Relaxed structures from a DFT study of Fe on Si's site at the 90° Shockley partial in Si (Fd-3m)

They can include metastable forms and reference structures, such as a clean host or a free molecule. Learned potentials proposed many of the starting structures, and made any amorphous part.

The defect in the dipole's cell (FeSi575, net moment 2 μB), relaxed in r2SCAN:
576
Lattice="18.8602 -18.9094 0.0129 21.0645 18.9094 -0.0214 0 0 15.3992" pbc="T T T"
Si 19.64 -16.151 0.016
Si 21.828 -15.349 0.02
Si 15.07 -12.999 0.012
Si 21.737 -12.992 0.017
Si 17.291 -12.204 0.017
Si 23.922 -12.163 0.019
Si 10.548 -9.87 0.013
Si 17.261 -9.839 0.015
Si 23.897 -9.823 0.019
Si 19.486 -9.054 0.017
Si 26.105 -9.043 0.002
Si 19.515 -6.694 0.019
Si 26.124 -6.705 0.022
Si 8.259 -5.884 0.008
Si 15.07 -5.896 0.008
Si 21.741 -5.906 0.021
Si 15.17 -3.529 0.007
Si 21.847 -3.549 0.017
Si 3.677 -2.758 0.016
Si 17.446 -2.757 0.007
Si 24.081 -2.764 0.018
Si 17.74 -0.407 0.014
Si 1.08 0.396 0.025
Si 20.26 2.746 0.005
Si 34.014 2.7 0.005
Si 7.34 2.792 0.004
Si 13.743 2.899 0.019
Si 29.332 3.413 0.028
Si 22.511 3.539 0
Si 36.223 3.546 -0.001
Si 15.954 3.605 0.009
Si 29.361 5.816 0.011
Si 16.015 5.94 0.012
Si 22.618 5.899 0
Si 31.607 6.636 -0.007
Si 11.645 6.744 -0.009
Si 18.226 6.71 0.003
Si 24.863 6.673 -0.003
Si 24.893 9.041 -0.003
Si 11.642 9.066 0.004
Si 18.247 9.056 0.005
Si 13.849 9.821 0.031
Si 20.455 9.848 -0.004
Si 27.128 9.825 0.009
Si 20.42 12.204 -0.007
Si 27.103 12.202 -0.002
Si 16.02 12.939 -0.01
Si 22.629 12.995 -0.01
Si 22.533 15.354 -0.014
Si 28.343 -5.956 0.072
Si 28.394 -3.616 0.133
Si 3.347 -0.398 0.079
Si 7.629 0.429 0.072
Si 13.831 12.153 0.067
Si 30.597 -2.862 0.158
Si 13.349 0.616 0.265
Si 31.131 -0.617 0.644
Si 11.135 0.618 1.258
Si 33.335 -0.609 1.65
Si 11.721 -3.423 1.808
Si 10.578 2.869 1.765
Si 16.323 -16.148 1.936
Si 18.524 -15.346 1.942
Si 18.422 -12.99 1.939
Si 25.023 -12.961 1.93
Si 13.896 -12.256 1.935
Si 20.629 -12.199 1.94
Si 13.893 -9.864 1.929
Si 20.596 -9.843 1.939
Si 27.186 -9.824 1.922
Si 16.132 -9.063 1.942
Si 29.407 -9.109 1.947
Si 9.431 -9.044 1.939
Si 22.804 -9.044 1.944
Si 16.165 -6.686 1.945
Si 22.831 -6.695 1.944
Si 9.435 -6.638 1.929
Si 18.412 -5.908 1.945
Si 25.047 -5.915 1.944
Si 11.688 -5.824 1.87
Si 25.134 -3.564 1.946
Si 4.832 -3.535 1.946
Si 18.517 -3.544 1.946
Si 33.751 -2.897 1.921
Si 20.767 -2.753 1.937
Si 14.06 -2.698 1.912
Si 21.047 -0.402 1.911
Si 27.61 -0.433 1.859
Si 23.321 0.384 1.856
Si 37.705 0.4 1.905
Si 23.623 2.733 1.911
Si 4.075 2.759 1.935
Si 16.966 2.755 1.939
Si 32.732 3.382 1.922
Si 19.193 3.545 1.932
Si 25.921 3.469 1.889
Si 6.226 3.606 1.909
Si 12.712 3.733 1.926
Si 32.721 5.798 1.915
Si 19.296 5.901 1.929
Si 25.991 5.853 1.904
Si 12.734 6.04 1.939
Si 28.251 6.621 1.949
Si 14.95 6.737 1.939
Si 21.521 6.695 1.924
Si 8.341 6.765 1.872
Si 28.267 9.023 1.931
Si 21.554 9.056 1.924
Si 17.153 9.847 1.93
Si 23.779 9.846 1.918
Si 17.118 12.19 1.928
Si 23.754 12.211 1.918
Si 19.309 12.988 1.92
Si 25.978 13.007 1.923
Si 19.202 15.338 1.902
Si 21.389 16.141 1.907
Si 21.077 18.501 1.92
Si 29.405 -6.794 1.972
Si 31.595 -6.017 2.028
Si 27.344 -2.784 2.006
Si 7.056 -2.706 1.956
Si 14.529 -0.368 2.013
Si 4.478 0.413 2
Si 16.749 0.401 1.962
Si 30.384 2.641 2.018
Si 14.955 9.064 1.951
Si 31.582 -3.693 2.086
Si 6.792 -0.339 2.108
Si 29.807 0.335 2.304
Si 11.235 -0.339 3.466
Si 34.252 0.335 3.665
Si 26.509 0.376 3.747
Si 9.468 3.684 3.701
Si 12.777 -9.031 3.846
Si 12.793 -6.631 3.826
Si 10.66 -2.647 3.755
Si 24.294 -0.405 3.819
Si 36.564 -0.418 3.776
Si 1.1 0.403 3.841
Si 33.987 2.702 3.82
Si 13.683 2.791 3.836
Si 22.525 3.537 3.838
Si 36.21 3.531 3.831
Si 22.629 5.901 3.842
Si 9.45 6.008 3.774
Si 31.608 6.633 3.849
Si 24.876 6.681 3.826
Si 24.91 9.058 3.834
Si 20.445 9.837 3.85
Si 27.15 9.857 3.848
Si 20.412 12.193 3.846
Si 27.146 12.25 3.843
Si 22.619 12.983 3.843
Si 22.513 15.34 3.835
Si 18.111 16.145 3.831
Si 19.646 -16.147 3.867
Si 21.832 -15.343 3.871
Si 15.065 -13.012 3.856
Si 21.734 -12.992 3.866
Si 17.288 -12.214 3.862
Si 23.926 -12.195 3.864
Si 10.548 -9.872 3.86
Si 23.89 -9.852 3.865
Si 17.263 -9.849 3.861
Si 19.488 -9.061 3.864
Si 26.089 -9.071 3.853
Si 19.521 -6.701 3.864
Si 26.092 -6.744 3.867
Si 28.307 -6.045 3.882
Si 15.055 -5.869 3.868
Si 21.745 -5.905 3.867
Si 8.322 -5.804 3.862
Si 28.338 -3.739 3.873
Si 21.846 -3.55 3.86
Si 34.823 -3.613 3.871
Si 15.131 -3.491 3.875
Si 8.31 -3.388 3.854
Si 3.65 -2.768 3.861
Si 24.069 -2.759 3.862
Si 17.426 -2.742 3.874
Si 3.332 -0.407 3.869
Si 17.725 -0.393 3.923
Si 13.43 0.431 3.906
Si 19.997 0.395 3.871
Si 20.273 2.747 3.853
Si 26.984 2.701 3.86
Si 7.295 2.893 3.861
Si 15.902 3.553 3.86
Si 29.356 5.819 3.907
Si 15.992 5.905 3.863
Si 18.208 6.688 3.854
Si 11.643 6.771 3.864
Si 18.236 9.038 3.852
Si 11.641 9.088 3.879
Si 13.858 9.814 3.884
Si 13.844 12.136 3.916
Si 16.021 12.955 3.863
Si 30.469 -2.872 4.015
Si 29.323 3.42 3.965
Si 7.704 0.603 4.125
Si 29.91 -0.619 4.51
Si 9.907 0.609 5.128
Si 27.694 -0.604 5.489
Si 10.445 2.854 5.634
Si 11.711 -3.433 5.741
Si 27.298 -2.883 5.741
Si 33.416 -0.43 5.701
Si 37.695 0.394 5.697
Si 8.356 6.751 5.724
Si 21.101 18.509 5.739
Si 16.3 -16.156 5.782
Si 18.508 -15.357 5.79
Si 18.414 -12.997 5.79
Si 25.023 -12.943 5.803
Si 13.942 -12.206 5.781
Si 20.623 -12.207 5.792
Si 20.589 -9.851 5.792
Si 13.917 -9.83 5.77
Si 27.195 -9.826 5.774
Si 22.797 -9.058 5.789
Si 29.4 -9.06 5.811
Si 9.43 -9.047 5.786
Si 16.152 -9.046 5.784
Si 16.184 -6.679 5.783
Si 22.819 -6.711 5.793
Si 29.397 -6.739 5.831
Si 9.434 -6.646 5.784
Si 31.603 -6.002 5.846
Si 18.43 -5.904 5.789
Si 25.029 -5.941 5.791
Si 11.681 -5.831 5.764
Si 4.815 -3.553 5.777
Si 25.094 -3.605 5.79
Si 18.541 -3.546 5.789
Si 20.795 -2.751 5.793
Si 33.712 -2.792 5.772
Si 7.025 -2.709 5.77
Si 14.02 -2.693 5.822
Si 21.066 -0.4 5.789
Si 4.317 0.407 5.82
Si 16.591 0.408 5.848
Si 23.304 0.403 5.768
Si 16.956 2.75 5.787
Si 4.079 2.772 5.784
Si 23.601 2.754 5.775
Si 19.192 3.538 5.776
Si 25.868 3.546 5.757
Si 32.859 3.507 5.777
Si 6.236 3.631 5.804
Si 12.656 3.594 5.766
Si 12.698 5.942 5.782
Si 19.296 5.897 5.777
Si 25.969 5.905 5.764
Si 32.785 5.881 5.769
Si 14.915 6.695 5.79
Si 21.525 6.685 5.77
Si 28.229 6.664 5.801
Si 14.936 9.032 5.805
Si 21.555 9.046 5.771
Si 28.259 9.049 5.781
Si 17.143 9.816 5.779
Si 23.782 9.828 5.766
Si 17.119 12.158 5.775
Si 23.751 12.195 5.764
Si 19.305 12.986 5.77
Si 25.971 12.991 5.767
Si 19.213 15.344 5.762
Si 21.401 16.145 5.763
Si 31.591 -3.679 5.88
Si 6.526 -0.374 5.885
Si 30.636 2.679 5.874
Si 14.267 -0.331 5.95
Si 31.231 0.371 6.155
Si 9.814 -0.372 7.312
Si 26.767 0.378 7.48
Si 10.408 -2.681 7.598
Si 24.462 -0.404 7.632
Si 34.517 0.372 7.591
Si 27.022 2.723 7.636
Si 9.465 3.681 7.594
Si 19.641 -16.149 7.717
Si 21.829 -15.346 7.72
Si 15.074 -12.995 7.712
Si 21.74 -12.988 7.717
Si 17.295 -12.2 7.717
Si 23.925 -12.157 7.718
Si 10.551 -9.863 7.713
Si 17.266 -9.834 7.715
Si 23.902 -9.814 7.717
Si 12.786 -9.051 7.697
Si 19.493 -9.048 7.717
Si 26.109 -9.029 7.698
Si 12.816 -6.665 7.676
Si 19.528 -6.687 7.72
Si 26.134 -6.69 7.715
Si 8.259 -5.884 7.708
Si 15.072 -5.894 7.708
Si 21.759 -5.896 7.721
Si 28.339 -5.907 7.745
Si 28.396 -3.566 7.671
Si 34.803 -3.632 7.679
Si 8.184 -3.51 7.698
Si 15.172 -3.528 7.708
Si 21.88 -3.539 7.723
Si 3.678 -2.758 7.718
Si 17.448 -2.756 7.711
Si 24.127 -2.75 7.73
Si 17.742 -0.406 7.715
Si 36.725 -0.411 7.656
Si 1.081 0.397 7.726
Si 19.981 0.397 7.695
Si 20.262 2.747 7.706
Si 34.017 2.706 7.705
Si 7.34 2.794 7.705
Si 13.744 2.898 7.723
Si 29.336 3.435 7.732
Si 22.512 3.541 7.703
Si 36.226 3.55 7.699
Si 15.955 3.606 7.71
Si 29.365 5.831 7.713
Si 16.016 5.941 7.714
Si 22.619 5.9 7.701
Si 9.441 6.006 7.652
Si 31.611 6.645 7.693
Si 18.227 6.71 7.704
Si 24.864 6.674 7.701
Si 11.638 6.767 7.704
Si 24.893 9.041 7.7
Si 11.629 9.099 7.726
Si 18.248 9.056 7.706
Si 13.847 9.825 7.729
Si 20.456 9.847 7.697
Si 27.128 9.826 7.709
Si 20.421 12.203 7.694
Si 27.103 12.203 7.698
Si 16.017 12.942 7.69
Si 22.63 12.993 7.691
Si 22.534 15.352 7.69
Si 18.101 16.134 7.685
Si 30.611 -2.855 7.832
Si 3.347 -0.398 7.779
Si 7.629 0.43 7.773
Si 13.825 12.153 7.759
Si 13.35 0.615 7.966
Si 31.138 -0.609 8.337
Si 11.135 0.619 8.957
Si 33.335 -0.603 9.348
Si 11.72 -3.424 9.507
Si 27.608 -0.363 9.506
Si 10.578 2.87 9.464
Si 16.325 -16.145 9.637
Si 18.526 -15.342 9.642
Si 18.426 -12.985 9.639
Si 25.027 -12.951 9.629
Si 13.898 -12.254 9.635
Si 20.634 -12.193 9.64
Si 13.894 -9.862 9.629
Si 20.605 -9.836 9.639
Si 27.188 -9.803 9.624
Si 16.134 -9.061 9.641
Si 9.431 -9.043 9.64
Si 22.815 -9.031 9.643
Si 16.169 -6.685 9.644
Si 22.855 -6.68 9.645
Si 9.435 -6.638 9.629
Si 18.417 -5.906 9.643
Si 25.076 -5.893 9.647
Si 11.687 -5.824 9.57
Si 4.832 -3.535 9.647
Si 18.529 -3.543 9.646
Si 33.736 -2.893 9.62
Si 20.784 -2.754 9.639
Si 14.059 -2.7 9.611
Si 27.451 -2.703 9.576
Si 21.052 -0.402 9.612
Si 23.324 0.385 9.559
Si 37.708 0.403 9.608
Si 23.624 2.734 9.615
Si 4.078 2.764 9.635
Si 16.968 2.756 9.639
Si 32.735 3.386 9.621
Si 19.195 3.545 9.633
Si 25.92 3.478 9.607
Si 6.228 3.614 9.609
Si 12.711 3.736 9.626
Si 32.722 5.801 9.615
Si 19.298 5.901 9.629
Si 25.991 5.858 9.616
Si 12.732 6.044 9.64
Si 14.949 6.741 9.639
Si 21.523 6.695 9.626
Si 8.344 6.78 9.573
Si 28.267 9.026 9.633
Si 21.556 9.055 9.625
Si 17.152 9.848 9.63
Si 23.781 9.843 9.622
Si 17.115 12.191 9.627
Si 23.755 12.209 9.62
Si 19.307 12.988 9.62
Si 25.979 13.007 9.623
Si 19.205 15.338 9.611
Si 21.392 16.142 9.613
Si 21.08 18.502 9.622
Si 29.385 -9.025 9.665
Si 29.364 -6.678 9.706
Si 31.59 -6.017 9.719
Si 25.226 -3.545 9.661
Si 7.056 -2.706 9.656
Si 14.53 -0.371 9.712
Si 4.479 0.416 9.7
Si 16.749 0.401 9.663
Si 30.389 2.645 9.719
Si 28.251 6.626 9.652
Si 14.952 9.069 9.651
Si 31.561 -3.702 9.769
Si 6.792 -0.338 9.807
Si 29.804 0.343 9.988
Si 11.234 -0.34 11.165
Si 26.523 0.337 11.446
Si 34.247 0.334 11.366
Si 9.468 3.688 11.399
Si 12.776 -9.033 11.546
Si 12.793 -6.632 11.525
Si 10.659 -2.648 11.455
Si 24.301 -0.415 11.519
Si 36.561 -0.417 11.476
Si 1.103 0.407 11.542
Si 33.986 2.7 11.52
Si 13.684 2.787 11.531
Si 22.526 3.536 11.541
Si 36.21 3.53 11.531
Si 22.63 5.9 11.544
Si 9.449 6.013 11.472
Si 31.607 6.63 11.549
Si 24.878 6.677 11.538
Si 24.911 9.055 11.541
Si 20.445 9.837 11.549
Si 20.412 12.193 11.545
Si 27.146 12.25 11.543
Si 22.619 12.984 11.542
Si 22.516 15.341 11.537
Si 18.096 16.145 11.532
Si 19.65 -16.142 11.567
Si 21.836 -15.336 11.571
Si 15.064 -13.012 11.555
Si 21.74 -12.984 11.565
Si 17.288 -12.214 11.561
Si 23.934 -12.18 11.564
Si 10.548 -9.874 11.56
Si 17.264 -9.848 11.561
Si 23.903 -9.832 11.566
Si 19.49 -9.06 11.562
Si 26.106 -9.04 11.557
Si 19.526 -6.7 11.561
Si 26.123 -6.7 11.582
Si 15.055 -5.87 11.566
Si 21.752 -5.905 11.564
Si 8.322 -5.805 11.562
Si 21.874 -3.551 11.557
Fe 28.192 -3.568 11.552
Si 34.802 -3.613 11.57
Si 15.131 -3.492 11.572
Si 8.31 -3.389 11.554
Si 3.653 -2.767 11.562
Si 24.109 -2.768 11.56
Si 17.426 -2.743 11.569
Si 3.334 -0.405 11.568
Si 17.726 -0.394 11.623
Si 13.431 0.428 11.604
Si 19.999 0.394 11.571
Si 20.274 2.746 11.554
Si 26.992 2.673 11.57
Si 7.295 2.895 11.559
Si 15.902 3.555 11.559
Si 29.356 5.816 11.607
Si 15.992 5.907 11.562
Si 18.208 6.688 11.552
Si 11.638 6.787 11.557
Si 18.236 9.038 11.55
Si 11.631 9.111 11.57
Si 13.853 9.82 11.583
Si 27.15 9.857 11.55
Si 13.834 12.142 11.614
Si 16.014 12.955 11.561
Si 28.31 -5.859 11.662
Si 30.377 -2.955 11.677
Si 29.322 3.414 11.666
Si 7.704 0.605 11.824
Si 29.897 -0.682 12.167
Si 9.908 0.61 12.826
Si 27.694 -0.753 13.141
Si 10.445 2.854 13.331
Si 11.711 -3.434 13.44
Si 33.4 -0.438 13.396
Si 37.693 0.393 13.397
Si 8.356 6.751 13.422
Si 21.1 18.51 13.437
Si 16.298 -16.157 13.481
Si 18.506 -15.359 13.49
Si 18.411 -13 13.489
Si 25.023 -12.941 13.502
Si 13.936 -12.213 13.48
Si 20.62 -12.211 13.491
Si 20.583 -9.858 13.491
Si 13.913 -9.835 13.469
Si 27.194 -9.825 13.474
Si 9.429 -9.05 13.486
Si 22.79 -9.068 13.49
Si 29.395 -9.057 13.509
Si 16.149 -9.05 13.483
Si 16.181 -6.682 13.48
Si 22.802 -6.727 13.496
Si 29.392 -6.732 13.537
Si 9.434 -6.648 13.484
Si 25.007 -5.967 13.499
Si 18.427 -5.907 13.485
Si 11.681 -5.832 13.463
Si 4.817 -3.552 13.477
Si 25.081 -3.642 13.504
Si 18.539 -3.548 13.481
Si 20.792 -2.755 13.48
Si 33.662 -2.802 13.459
Si 7.027 -2.709 13.47
Si 14.019 -2.694 13.52
Si 21.068 -0.405 13.488
Si 4.318 0.408 13.52
Si 16.591 0.407 13.546
Si 23.307 0.395 13.465
Si 16.955 2.749 13.486
Si 23.602 2.745 13.475
Si 4.08 2.773 13.483
Si 19.19 3.538 13.475
Si 25.878 3.513 13.468
Si 32.852 3.492 13.477
Si 6.236 3.632 13.503
Si 12.657 3.59 13.457
Si 12.7 5.937 13.466
Si 19.295 5.897 13.476
Si 25.975 5.882 13.471
Si 32.779 5.87 13.469
Si 14.915 6.696 13.487
Si 21.524 6.686 13.47
Si 28.229 6.658 13.502
Si 14.935 9.035 13.502
Si 21.555 9.047 13.47
Si 28.258 9.045 13.482
Si 17.143 9.816 13.476
Si 23.781 9.831 13.467
Si 17.118 12.158 13.471
Si 23.75 12.197 13.464
Si 19.303 12.987 13.467
Si 25.971 12.992 13.467
Si 19.208 15.344 13.458
Si 21.397 16.147 13.461
Si 31.6 -6.013 13.558
Si 31.522 -3.695 13.575
Si 27.324 -3.056 13.573
Si 6.527 -0.373 13.583
Si 14.267 -0.332 13.649
Si 30.627 2.653 13.567
Si 31.204 0.331 13.837
Si 9.814 -0.372 15.011
Si 26.784 0.264 15.183
Si 10.409 -2.68 15.297
Si 24.453 -0.428 15.331
Si 34.507 0.365 15.285
Si 27.032 2.648 15.336
Si 9.464 3.677 15.292
Si 9.441 6 15.349
Si 12.784 -9.055 15.396
Si 12.814 -6.668 15.375
Si 34.783 -3.637 15.365
Si 8.185 -3.51 15.397
Si 36.717 -0.413 15.352
Si 19.98 0.396 15.392
Si 18.086 16.132 15.374
